Ba2TlPCl2 (P-6m2)

The formula and the starting structure were drawn at random, so another structure may well be more stable.

Method
Structure relaxed by r2SCAN in the program VASP. Also run on that structure: the hybrid PBE0@PBE (GPAW). Relaxed separately: PBEsol (Quantum ESPRESSO).

Computing times, on virtual CPUs of a shared Intel Xeon server
Method | k-points | One run
r2SCAN (VASP) | 7×7×2 | not given
r2SCAN (GPAW) | 7×7×2 | 2.3 min on 2 CPUs
PBEsol (Quantum ESPRESSO) | 7×7×2 | not given
GLLB-SC (GPAW) | 7×7×2 | 68 s on 2 CPUs
LAK (VASP) | 7×7×2 | not given
PBE0@PBE (GPAW) | 4×4×1 | 31 s on 2 CPUs
One run is the wall time to compute the 6-atom cell from scratch, at fixed geometry with those k-points, plus any analysis of its bands, orbitals and charges, which differs between methods.

The PBE0@PBE k-mesh misses a band edge, which was reached by a step of 0.28 eV along the r2SCAN bands. Spin-orbit coupling is left out of the properties listed below, though the crystal holds Tl. The formation energy's elemental references include orthorhombic P.

Properties
Property | r2SCAN | PBE0@PBE | PBEsol
Band gap (eV) | 0.79 | 2.01 | 0.62
Formation energy (eV/atom) | −1.608 | n/a | −1.380
Volume per atom (Å³) | 34.85 | n/a | 33.48
Harmonic-mean electron mass (m_e) | n/a | n/a | 0.353
Harmonic-mean hole mass (m_e) | 4.43 | n/a | n/a

In r2SCAN the gap is indirect; the valence edge is mainly P p. In GPAW, r2SCAN gives a harmonic-mean hole mass of 4.80 m_e. LAK in the program VASP disagrees on the harmonic-mean electron mass, giving 1.124 m_e. GLLB-SC in the program GPAW disagrees on the harmonic-mean electron mass, giving 0.559 m_e.

Stability
At 0 K, the machine-learned potential SevenNet-l3i5 finds a vibration that is very soft or unstable.

Structure
The crystal is hexagonal, P-6m2 (No. 187), with a = 4.498 Å, c = 11.934 Å. Its sites are P 1e (2/3, 1/3, 0); Cl 2h (1/3, 2/3, 0.3338); Ba 2g (0, 0, 0.1510); Tl 1b (0, 0, 1/2). Tl has 6 Cl at 3.27 Å.